Relaxed surfaces of BaCuP (P213)

Miller indices refer to the conventional cell with roughly a = 6.5 Å. A slab's termination, or an adsorbate's site, needn't be the most stable one. Unless it was free, the lattice is the bulk crystal's, which may come from another functional.

A (320) slab (24 Ba, 24 Cu and 24 P atoms), relaxed in r2SCAN+rVV10:
72
Lattice="6.4798 0 0 0 23.3631 0 0 0 27.0975" pbc="T T F"
Ba 2.619 23.244 8.38
Cu 0.615 20.642 8.539
Ba 3.971 5.172 8.663
Cu 1.921 17.205 8.891
P 5.335 21.873 8.939
P 0.871 15.282 9.001
P 2.291 19.373 9.149
P 4.354 2.289 9.195
Ba 5.44 18.106 9.217
Ba 0.816 12.316 9.576
Cu 5.85 0.624 9.718
Ba 2.676 8.849 10.123
Ba 3.91 14.59 10.125
Cu 0.673 6.235 10.302
Cu 3.931 20.595 10.325
Cu 2.542 2.736 10.511
P 5.371 7.458 10.602
P 4.386 11.411 10.596
P 2.276 5.007 11.148
P 1.179 0.988 11.166
Cu 5.857 9.677 11.216
Cu 0.667 15.286 11.311
Ba 5.909 3.486 11.568
Ba 0.72 21.267 11.55
Ba 2.48 17.889 11.986
Cu 4.037 6.181 12.114
Cu 2.619 11.878 12.05
P 5.383 16.527 12.179
Ba 3.997 0.161 12.259
P 4.246 20.411 12.598
P 1.203 10.101 12.661
P 2.194 14.081 12.681
Cu 5.728 18.65 13.003
Ba 5.849 12.719 13.187
Ba 0.819 6.991 13.343
Cu 0.758 0.869 13.475
Cu 3.997 15.305 13.623
Ba 4.059 9.184 13.755
Ba 2.61 3.455 13.91
Cu 2.488 20.887 14.095
P 5.434 2.093 14.416
P 4.443 6.073 14.436
P 1.006 19.127 14.499
Ba 0.758 16.013 14.839
P 2.143 23.01 14.919
Cu 5.859 4.296 15.047
Cu 0.797 9.993 14.984
Ba 5.719 21.649 15.112
Ba 2.669 12.689 15.529
Ba 3.96 18.271 15.547
Cu 3.907 0.888 15.786
Cu 2.617 6.498 15.881
P 4.419 15.186 15.931
P 5.515 11.167 15.95
P 1.146 4.764 16.502
P 2.131 8.717 16.495
Cu 5.782 13.439 16.586
Cu 3.913 9.939 16.796
Cu 0.691 18.943 16.772
Ba 0.671 1.584 16.973
Ba 5.916 7.325 16.974
Cu 2.61 15.551 17.379
Ba 4.056 3.858 17.522
P 1.114 13.885 17.902
P 5.531 20.164 17.949
Ba 2.2 21.432 17.881
P 4.111 0.893 18.097
P 2.095 17.665 18.158
Cu 5.161 22.332 18.207
Ba 0.731 11.002 18.435
Cu 3.854 18.895 18.558
Ba 5.859 16.294 18.718

A (320) slab (24 Ba, 24 Cu and 24 P atoms), relaxed in r2SCAN+rVV10:
72
Lattice="6.4798 0 0 0 23.3631 0 0 0 27.8712" pbc="T T F"
Ba 2.507 0.25 7.697
Ba 3.824 5.442 8.134
P 5.083 22.034 8.397
P 4.281 2.532 8.507
Cu 5.686 0.803 9.051
Ba 2.515 9.117 9.654
Cu 0.59 6.355 9.796
Ba 3.982 14.277 9.811
Cu 2.46 2.865 9.875
Cu 4.133 20.841 9.92
P 5.264 7.544 10.122
P 1.076 1.069 10.441
P 4.396 11.369 10.378
P 2.181 5.079 10.626
Ba 0.722 21.358 10.646
Cu 5.85 9.669 10.89
Ba 5.815 3.605 10.959
Ba 2.585 17.905 11.307
Cu 0.642 15.254 11.425
Ba 3.923 0.221 11.579
Cu 3.947 6.239 11.596
Cu 2.562 11.806 11.698
P 5.365 16.516 11.677
P 4.291 20.348 12.067
P 2.269 14.06 12.278
P 1.191 10.029 12.375
Cu 5.818 18.65 12.491
Cu 0.692 0.904 12.738
Ba 5.932 12.563 12.769
Ba 0.749 6.96 12.875
Cu 4.049 15.254 13.193
Ba 2.555 3.473 13.353
Ba 4.048 9.16 13.353
Cu 2.484 20.892 13.419
P 5.383 2.087 13.725
P 4.349 6.077 13.92
P 1.109 19.083 13.951
P 2.143 23.074 14.146
Cu 5.724 4.268 14.452
Ba 0.808 16 14.518
Ba 5.795 21.687 14.519
Cu 0.81 9.906 14.678
Ba 3.989 18.201 14.996
Cu 3.932 0.893 15.133
Ba 2.692 12.598 15.103
Cu 2.578 6.51 15.38
P 4.431 15.131 15.497
P 5.509 11.1 15.593
P 1.052 4.812 15.804
P 2.125 8.644 16.194
Cu 5.802 13.354 16.173
Ba 0.683 1.577 16.292
Cu 0.707 18.921 16.276
Cu 3.882 9.906 16.446
Ba 5.825 7.256 16.564
Ba 2.575 21.555 16.912
Cu 2.61 15.491 16.981
Ba 3.962 3.802 17.226
P 5.421 20.081 17.245
P 4.315 0.728 17.431
P 1.156 13.791 17.493
P 2.025 17.616 17.749
Cu 0.893 4.32 17.951
Cu 5.7 22.295 17.996
Ba 0.743 10.883 18.061
Cu 3.83 18.805 18.075
Ba 5.755 16.043 18.217
Cu 2.446 0.995 18.82
P 1.041 22.628 19.365
P 1.843 3.126 19.474
Ba 0.584 19.718 19.738
Ba 5.747 1.547 20.174
